Relaxed crystal structures

CaSc7V7O28(SO4) (Fmm2), relaxed in HSE06:
{"group": "Fmm2", "cell": {"a": 13.663, "b": 13.66, "c": 12.122}, "sites": [["S", "4a", 0, 0, 0.9956], ["V", "4a", 0, 0, 0.5018], ["V", "8b", 0.25, 0.25, 0.2493], ["V", "8c", 0, 0.2554, 0.1263], ["V", "8d", 0.2467, 0, 0.872], ["Ca", "4a", 0, 0, 0.2489], ["Sc", "4a", 0, 0, 0.7465], ["Sc", "8b", 0.25, 0.25, -0.0006], ["Sc", "8c", 0, 0.2519, 0.877], ["Sc", "8d", 0.2527, 0, 0.1203], ["O", "8c", 0, 0.0855, 0.9211], ["O", "8d", 0.0862, 0, 0.0677], ["O", "8c", 0, 0.098, 0.4184], ["O", "8d", 0.0957, 0, 0.591], ["O", "16e", 0.2497, 0.3453, 0.1598], ["O", "16e", 0.3453, 0.2487, 0.3387], ["O", "8c", 0, 0.1645, 0.2172], ["O", "8c", 0, 0.3495, 0.2186], ["O", "16e", 0.0954, 0.2504, 0.0363], ["O", "8d", 0.1478, 0, 0.7904], ["O", "8d", 0.3337, 0, 0.7738], ["O", "16e", 0.2516, 0.0951, 0.9627]]}

NaSc7V7O28(ClO4) (Fmm2), relaxed in HSE06:
{"group": "Fmm2", "cell": {"a": 13.705, "b": 13.731, "c": 12.093}, "sites": [["Cl", "4a", 0, 0, 0.9997], ["V", "4a", 0, 0, 0.4965], ["V", "8b", 0.25, 0.25, 0.2497], ["V", "8c", 0, 0.2554, 0.1266], ["V", "8d", 0.2454, 0, 0.8727], ["Na", "4a", 0, 0, 0.2516], ["Sc", "4a", 0, 0, 0.7371], ["Sc", "8b", 0.25, 0.25, 0.9997], ["Sc", "8c", 0, 0.2584, 0.8739], ["Sc", "8d", 0.259, 0, 0.1252], ["O", "8c", 0, 0.0833, 0.9277], ["O", "8d", 0.0841, 0, 0.0684], ["O", "8c", 0, 0.0985, 0.4173], ["O", "8d", 0.094, 0, 0.5893], ["O", "16e", 0.248, 0.3451, 0.1604], ["O", "16e", 0.3451, 0.25, 0.3392], ["O", "8c", 0, 0.1636, 0.2145], ["O", "8c", 0, 0.3482, 0.2228], ["O", "16e", 0.0954, 0.2507, 0.0362], ["O", "8d", 0.1455, 0, 0.7896], ["O", "8d", 0.3307, 0, 0.7746], ["O", "16e", 0.2502, 0.0947, 0.9641]]}

Sc8V7O28(NO4) (I-42m), relaxed in HSE06:
{"group": "I-42m", "cell": {"a": 9.569, "c": 11.971}, "sites": [["N", "2a", 0, 0, 0], ["V", "2b", 0, 0, 0.5], ["V", "4d", 0, 0.5, 0.25], ["V", "8i", 0.2545, 0.2545, 0.1317], ["Sc", "4e", 0, 0, 0.2331], ["Sc", "4c", 0, 0.5, 0], ["Sc", "8i", 0.2488, 0.2488, 0.8852], ["O", "8i", 0.0789, 0.0789, 0.9285], ["O", "8i", 0.0975, 0.0975, 0.412], ["O", "16j", 0.5978, 0.0938, 0.1594], ["O", "8i", 0.3471, 0.3471, 0.229], ["O", "8i", 0.1564, 0.1564, 0.215], ["O", "16j", 0.3485, 0.158, 0.0399]]}

Sc7HfV7O28(CO4) (Fmm2), relaxed in HSE06:
{"group": "Fmm2", "cell": {"a": 13.486, "b": 13.442, "c": 12.039}, "sites": [["C", "4a", 0, 0, 1.0058], ["V", "4a", 0, 0, 0.4948], ["V", "8b", 0.25, 0.25, 0.2501], ["V", "8c", 0, 0.2576, 0.1309], ["V", "8d", 0.2516, 0, 0.8689], ["Hf", "4a", 0, 0, 0.2363], ["Sc", "4a", 0, 0, 0.7816], ["Sc", "8b", 0.25, 0.25, 0.0004], ["Sc", "8c", 0, 0.2395, 0.8876], ["Sc", "8d", 0.2431, 0, 0.1131], ["O", "8c", 0, 0.0814, 0.9337], ["O", "8d", 0.0807, 0, 0.0796], ["O", "8c", 0, 0.0966, 0.402], ["O", "8d", 0.1005, 0, 0.5771], ["O", "16e", 0.2531, 0.3461, 0.1593], ["O", "16e", 0.3463, 0.2478, 0.3399], ["O", "8c", 0, 0.1558, 0.2092], ["O", "8c", 0, 0.3492, 0.2292], ["O", "16e", 0.0954, 0.2566, 0.0397], ["O", "8d", 0.1561, 0, 0.7822], ["O", "8d", 0.3476, 0, 0.775], ["O", "16e", 0.2477, 0.0959, 0.9591]]}

Sc7HfV7O28(CO4) (Fmm2), relaxed in r2SCAN:
{"group": "Fmm2", "cell": {"a": 13.489, "b": 13.446, "c": 12.08}, "sites": [["C", "4a", 0, 0, 0.0055], ["V", "4a", 0, 0, 0.4949], ["V", "8b", 0.25, 0.25, 0.25], ["V", "8c", 0, 0.2577, 0.1309], ["V", "8d", 0.2518, 0, 0.8687], ["Hf", "4a", 0, 0, 0.236], ["Sc", "4a", 0, 0, 0.7807], ["Sc", "8b", 0.25, 0.25, 0.0003], ["Sc", "8c", 0, 0.2393, 0.8877], ["Sc", "8d", 0.243, 0, 0.113], ["O", "8c", 0, 0.0819, 0.9336], ["O", "8d", 0.0812, 0, 0.0795], ["O", "8c", 0, 0.0972, 0.4021], ["O", "8d", 0.1011, 0, 0.5779], ["O", "16e", 0.2533, 0.3466, 0.159], ["O", "16e", 0.3469, 0.2477, 0.3402], ["O", "8c", 0, 0.1551, 0.2095], ["O", "8c", 0, 0.3498, 0.2296], ["O", "16e", 0.096, 0.2567, 0.0394], ["O", "8d", 0.1558, 0, 0.7813], ["O", "8d", 0.3484, 0, 0.7748], ["O", "16e", 0.2476, 0.0965, 0.9592]]}

YSc7V7O28(NO4) (Fmm2), relaxed in HSE06:
{"group": "Fmm2", "cell": {"a": 13.676, "b": 13.614, "c": 11.995}, "sites": [["N", "4a", 0, 0, 0.9975], ["V", "4a", 0, 0, 0.5017], ["V", "8b", 0.25, 0.25, 0.2499], ["V", "8c", 0, 0.2581, 0.1295], ["V", "8d", 0.2496, 0, 0.8697], ["Y", "4a", 0, 0, 0.2389], ["Sc", "4a", 0, 0, 0.7675], ["Sc", "8b", 0.25, 0.25, 0.0001], ["Sc", "8c", 0, 0.2474, 0.8826], ["Sc", "8d", 0.2514, 0, 0.1157], ["O", "8c", 0, 0.079, 0.9254], ["O", "8d", 0.0791, 0, 0.0661], ["O", "8c", 0, 0.0971, 0.4134], ["O", "8d", 0.0973, 0, 0.5877], ["O", "16e", 0.2514, 0.3452, 0.159], ["O", "16e", 0.3451, 0.2477, 0.3401], ["O", "8c", 0, 0.1643, 0.2181], ["O", "8c", 0, 0.3502, 0.2261], ["O", "16e", 0.0948, 0.2538, 0.0385], ["O", "8d", 0.153, 0, 0.7861], ["O", "8d", 0.3385, 0, 0.77], ["O", "16e", 0.2524, 0.0952, 0.9608]]}

YSc7V8O32 (I-42m), relaxed in HSE06:
{"group": "I-42m", "cell": {"a": 9.645, "c": 12.236}, "sites": [["Y", "2a", 0, 0, 0], ["Sc", "2b", 0, 0, 0.5], ["Sc", "4d", 0, 0.5, 0.25], ["Sc", "8i", 0.2498, 0.2498, 0.6243], ["V", "4e", 0, 0, 0.2532], ["V", "4c", 0, 0.5, 0], ["V", "8i", 0.2541, 0.2541, 0.8735], ["O", "8i", 0.0962, 0.0962, 0.1655], ["O", "8i", 0.0964, 0.0964, 0.6603], ["O", "16j", 0.5952, 0.0958, 0.9116], ["O", "8i", 0.35, 0.35, 0.9602], ["O", "8i", 0.1625, 0.1625, 0.9666], ["O", "16j", 0.3464, 0.1547, 0.7857]]}

Sc7TiV7O28(CO4) (Fmm2), relaxed in r2SCAN:
{"group": "Fmm2", "cell": {"a": 13.355, "b": 13.399, "c": 12.118}, "sites": [["C", "4a", 0, 0, -0.012], ["V", "4a", 0, 0, 0.506], ["V", "8b", 0.25, 0.25, 0.2495], ["V", "8c", 0, 0.2476, 0.1325], ["V", "8d", 0.2649, 0, 0.8656], ["Ti", "4a", 0, 0, 0.2019], ["Sc", "4a", 0, 0, 0.7621], ["Sc", "8b", 0.25, 0.25, -0.0014], ["Sc", "8c", 0, 0.2419, 0.8893], ["Sc", "8d", 0.2462, 0, 0.1121], ["O", "8c", 0, 0.0816, 0.9213], ["O", "8d", 0.081, 0, 0.0672], ["O", "8c", 0, 0.1038, 0.427], ["O", "8d", 0.0983, 0, 0.5973], ["O", "16e", 0.2526, 0.3472, 0.1592], ["O", "16e", 0.3472, 0.2474, 0.3404], ["O", "8c", 0, 0.1455, 0.2163], ["O", "8c", 0, 0.3435, 0.2246], ["O", "16e", 0.0969, 0.2451, 0.0419], ["O", "8d", 0.1625, 0, 0.7876], ["O", "8d", 0.3607, 0, 0.7661], ["O", "16e", 0.2591, 0.0959, 0.9582]]}

Sc7HfV7O28(CO4) (Cm), relaxed in r2SCAN:
{"group": "Cm", "cell": {"a": 13.432, "b": 13.458, "c": 9.038, "beta": 137.95}, "sites": [["C", "2a", -0.0017, 0, -0.0037], ["V", "2a", 0.5017, 0, 0.0046], ["V", "4b", 0.4996, 0.2498, 0.4992], ["V", "2a", 0.3853, 0, 0.2646], ["V", "2a", 0.8772, 0, 0.2621], ["V", "4b", 0.8678, 0.2558, 0.7355], ["Sc", "2a", 0.222, 0, 0.4442], ["Sc", "2a", 0.7688, 0, 0.5394], ["Sc", "4b", 0.2501, 0.2505, 0.0003], ["Hf", "2a", 0.1268, 0, 0.7725], ["Sc", "2a", 0.6461, 0, 0.7741], ["Sc", "4b", 0.1118, 0.2406, 0.2233], ["O", "2a", 0.0108, 0, 0.8518], ["O", "2a", 0.8449, 0, 0.8499], ["O", "4b", 0.0701, 0.0818, 0.1394], ["O", "2a", 0.5184, 0, 0.8358], ["O", "2a", 0.3137, 0, 0.8383], ["O", "4b", 0.5892, 0.0996, 0.1774], ["O", "4b", 0.5056, 0.2514, 0.3184], ["O", "4b", 0.8131, 0.2534, 0.3188], ["O", "4b", 0.5873, 0.3482, 0.6807], ["O", "4b", 0.0931, 0.3465, 0.6803], ["O", "2a", 0.3738, 0, 0.4352], ["O", "2a", 0.0621, 0, 0.4405], ["O", "2a", 0.5732, 0, 0.4509], ["O", "2a", 0.881, 0, 0.4572], ["O", "4b", 0.2863, 0.0955, 0.0762], ["O", "4b", 0.7914, 0.0965, 0.0818], ["O", "4b", 0.7867, 0.1565, 0.572], ["O", "4b", 0.7707, 0.3497, 0.5429], ["O", "4b", 0.0564, 0.2533, 0.919], ["O", "4b", 0.8625, 0.2533, 0.9188]]}

Sc7ZrV7O28(CO4) (Fmm2), relaxed in HSE06:
{"group": "Fmm2", "cell": {"a": 13.496, "b": 13.451, "c": 12.038}, "sites": [["C", "4a", 0, 0, 0.0057], ["V", "4a", 0, 0, 0.4951], ["V", "8b", 0.25, 0.25, 0.25], ["V", "8c", 0, 0.258, 0.1307], ["V", "8d", 0.2513, 0, 0.869], ["Zr", "4a", 0, 0, 0.2364], ["Sc", "4a", 0, 0, 0.7817], ["Sc", "8b", 0.25, 0.25, 0.0004], ["Sc", "8c", 0, 0.2395, 0.8874], ["Sc", "8d", 0.2434, 0, 0.1133], ["O", "8c", 0, 0.0814, 0.9338], ["O", "8d", 0.0807, 0, 0.0794], ["O", "8c", 0, 0.0965, 0.4024], ["O", "8d", 0.1005, 0, 0.5772], ["O", "16e", 0.2531, 0.346, 0.1593], ["O", "16e", 0.3462, 0.2477, 0.3399], ["O", "8c", 0, 0.1567, 0.2096], ["O", "8c", 0, 0.3496, 0.2292], ["O", "16e", 0.0953, 0.2566, 0.0396], ["O", "8d", 0.1558, 0, 0.7824], ["O", "8d", 0.3469, 0, 0.7747], ["O", "16e", 0.2477, 0.0959, 0.9592]]}

Sc7ZrV7O28(CO4) (Cm), relaxed in HSE06:
{"group": "Cm", "cell": {"a": 13.582, "b": 13.499, "c": 9.323, "beta": 139.41}, "sites": [["C", "2a", 0.9932, 0, 0.0572], ["V", "2a", 0.5074, 0, 0.0065], ["V", "4b", 0.4968, 0.2499, 0.4969], ["V", "2a", 0.3826, 0, 0.2596], ["V", "2a", 0.8765, 0, 0.2456], ["V", "4b", 0.8734, 0.2523, 0.7479], ["Sc", "2a", 0.2529, 0, 0.4971], ["Zr", "2a", 0.7783, 0, 0.5319], ["Sc", "4b", 0.2504, 0.2487, -0.0076], ["Sc", "2a", 0.1214, 0, 0.756], ["Sc", "2a", 0.6322, 0, 0.7586], ["Sc", "4b", 0.1153, 0.2469, 0.2442], ["O", "2a", -0.0066, 0, 0.7836], ["O", "2a", 0.8512, 0, 0.8711], ["O", "4b", 0.0689, 0.08, 0.1625], ["O", "2a", 0.5076, 0, 0.822], ["O", "2a", 0.3236, 0, 0.8365], ["O", "4b", 0.5944, 0.0977, 0.1838], ["O", "4b", 0.4986, 0.252, 0.315], ["O", "4b", 0.8118, 0.2513, 0.329], ["O", "4b", 0.5899, 0.345, 0.6777], ["O", "4b", 0.0911, 0.3457, 0.6764], ["O", "2a", 0.3713, 0, 0.4281], ["O", "2a", 0.0645, 0, 0.4336], ["O", "2a", 0.5756, 0, 0.4538], ["O", "2a", 0.8559, 0, 0.4019], ["O", "4b", 0.2927, 0.0961, 0.0817], ["O", "4b", 0.787, 0.0964, 0.0672], ["O", "4b", 0.7792, 0.1557, 0.5727], ["O", "4b", 0.7793, 0.3461, 0.5611], ["O", "4b", 0.0586, 0.2491, 0.9203], ["O", "4b", 0.8725, 0.2534, 0.93]]}

Sc7ZrV7O28(CO4) (Cm), relaxed in HSE06:
{"group": "Cm", "cell": {"a": 13.536, "b": 13.528, "c": 9.217, "beta": 138.83}, "sites": [["C", "2a", 0.9948, 0, 0.0625], ["V", "2a", 0.5053, 0, 0.0003], ["V", "4b", 0.4974, 0.2485, 0.4957], ["V", "2a", 0.3861, 0, 0.2606], ["V", "2a", 0.8731, 0, 0.2498], ["V", "4b", 0.8714, 0.2505, 0.743], ["Sc", "2a", 0.2517, 0, 0.4995], ["Sc", "2a", 0.7935, 0, 0.5683], ["Sc", "4b", 0.2505, 0.2493, 0.9966], ["Zr", "2a", 0.1212, 0, 0.7563], ["Sc", "2a", 0.633, 0, 0.7599], ["Sc", "4b", 0.1146, 0.2487, 0.2363], ["O", "2a", 0.0131, 0, 0.8133], ["O", "2a", 0.8537, 0, 0.8749], ["O", "4b", 0.0685, 0.0798, 0.1673], ["O", "2a", 0.5067, 0, 0.8149], ["O", "2a", 0.3185, 0, 0.8218], ["O", "4b", 0.5837, 0.1009, 0.1613], ["O", "4b", 0.5017, 0.2504, 0.3164], ["O", "4b", 0.8121, 0.2533, 0.3206], ["O", "4b", 0.588, 0.345, 0.6755], ["O", "4b", 0.0894, 0.3464, 0.6755], ["O", "2a", 0.3661, 0, 0.4188], ["O", "2a", 0.0608, 0, 0.4377], ["O", "2a", 0.5761, 0, 0.456], ["O", "2a", 0.8613, 0, 0.4189], ["O", "4b", 0.2948, 0.0949, 0.0749], ["O", "4b", 0.786, 0.0962, 0.0716], ["O", "4b", 0.7807, 0.1554, 0.5665], ["O", "4b", 0.7802, 0.3453, 0.5596], ["O", "4b", 0.058, 0.2461, 0.9213], ["O", "4b", 0.8669, 0.2494, 0.9231]]}

Sc7HfV7O28(CO4) (Cm), relaxed in HSE06:
{"group": "Cm", "cell": {"a": 13.537, "b": 13.517, "c": 9.221, "beta": 138.87}, "sites": [["C", "2a", 0.9949, 0, 0.0628], ["V", "2a", 0.505, 0, -0.0002], ["V", "4b", 0.4974, 0.249, 0.4957], ["V", "2a", 0.3857, 0, 0.2595], ["V", "2a", 0.8736, 0, 0.2506], ["V", "4b", 0.8715, 0.2504, 0.7429], ["Sc", "2a", 0.2516, 0, 0.4987], ["Sc", "2a", 0.7976, 0, 0.5738], ["Sc", "4b", 0.2506, 0.2493, 0.9965], ["Hf", "2a", 0.1228, 0, 0.7562], ["Sc", "2a", 0.6324, 0, 0.7593], ["Sc", "4b", 0.1146, 0.2487, 0.2365], ["O", "2a", 0.0144, 0, 0.8156], ["O", "2a", 0.8537, 0, 0.8756], ["O", "4b", 0.0687, 0.0798, 0.1677], ["O", "2a", 0.5057, 0, 0.8135], ["O", "2a", 0.318, 0, 0.8227], ["O", "4b", 0.5837, 0.1012, 0.1599], ["O", "4b", 0.5016, 0.2504, 0.3162], ["O", "4b", 0.8121, 0.2534, 0.3206], ["O", "4b", 0.5876, 0.3462, 0.6743], ["O", "4b", 0.0897, 0.3458, 0.6761], ["O", "2a", 0.3658, 0, 0.4179], ["O", "2a", 0.0616, 0, 0.4386], ["O", "2a", 0.5754, 0, 0.4554], ["O", "2a", 0.8633, 0, 0.4212], ["O", "4b", 0.2945, 0.0948, 0.0728], ["O", "4b", 0.7859, 0.0962, 0.072], ["O", "4b", 0.78, 0.1556, 0.5655], ["O", "4b", 0.7803, 0.3454, 0.5598], ["O", "4b", 0.058, 0.2458, 0.9207], ["O", "4b", 0.867, 0.2493, 0.9231]]}

CaSc7V7O28(SO4) (Cm), relaxed in HSE06:
{"group": "Cm", "cell": {"a": 13.597, "b": 13.634, "c": 9.141, "beta": 138.24}, "sites": [["S", "2a", 0.9982, 0, 0.0029], ["V", "2a", 0.5048, 0, 0.0003], ["V", "4b", 0.4991, 0.2453, 0.498], ["V", "2a", 0.3834, 0, 0.2639], ["V", "2a", 0.875, 0, 0.2489], ["V", "4b", 0.8718, 0.2503, 0.7432], ["Sc", "2a", 0.2562, 0, 0.5111], ["Sc", "2a", 0.7445, 0, 0.4869], ["Sc", "4b", 0.2506, 0.2495, 0.0001], ["Ca", "2a", 0.1269, 0, 0.7581], ["Sc", "2a", 0.6314, 0, 0.7596], ["Sc", "4b", 0.1199, 0.2516, 0.2401], ["O", "2a", 0.0009, 0, 0.8455], ["O", "2a", 0.8404, 0, 0.8643], ["O", "4b", 0.0762, 0.0854, 0.1514], ["O", "2a", 0.5126, 0, 0.8248], ["O", "2a", 0.3222, 0, 0.8147], ["O", "4b", 0.5891, 0.0957, 0.1794], ["O", "4b", 0.5074, 0.2517, 0.3207], ["O", "4b", 0.8132, 0.2501, 0.3204], ["O", "4b", 0.592, 0.3347, 0.6858], ["O", "4b", 0.0867, 0.3514, 0.6708], ["O", "2a", 0.3668, 0, 0.4292], ["O", "2a", 0.056, 0, 0.4117], ["O", "2a", 0.5721, 0, 0.4497], ["O", "2a", 0.8628, 0, 0.4209], ["O", "4b", 0.3001, 0.0978, 0.0955], ["O", "4b", 0.7848, 0.0958, 0.0708], ["O", "4b", 0.788, 0.1522, 0.5759], ["O", "4b", 0.779, 0.3441, 0.5567], ["O", "4b", 0.057, 0.2521, 0.9246], ["O", "4b", 0.8684, 0.2503, 0.925]]}

CaSc7V7O28(SO4) (I222), relaxed in HSE06:
{"group": "I222", "cell": {"a": 9.644, "b": 9.64, "c": 12.15}, "sites": [["S", "2a", 0, 0, 0], ["Ca", "2b", 0.5, 0, 0], ["V", "2c", 0, 0, 0.5], ["Sc", "2d", 0, 0.5, 0], ["V", "4j", 0, 0.5, 0.2466], ["V", "8k", 0.2465, 0.2549, 0.1292], ["Sc", "4i", 0, 0, 0.2542], ["Sc", "8k", 0.2513, 0.2513, 0.8796], ["O", "8k", 0.0848, 0.0856, 0.9254], ["O", "8k", 0.0954, 0.0939, 0.4103], ["O", "8k", 0.5989, 0.0986, 0.1698], ["O", "8k", 0.0965, 0.5974, 0.1584], ["O", "8k", 0.3466, 0.3445, 0.2223], ["O", "8k", 0.1528, 0.1508, 0.2128], ["O", "8k", 0.3362, 0.1675, 0.034], ["O", "8k", 0.1516, 0.351, 0.0411]]}
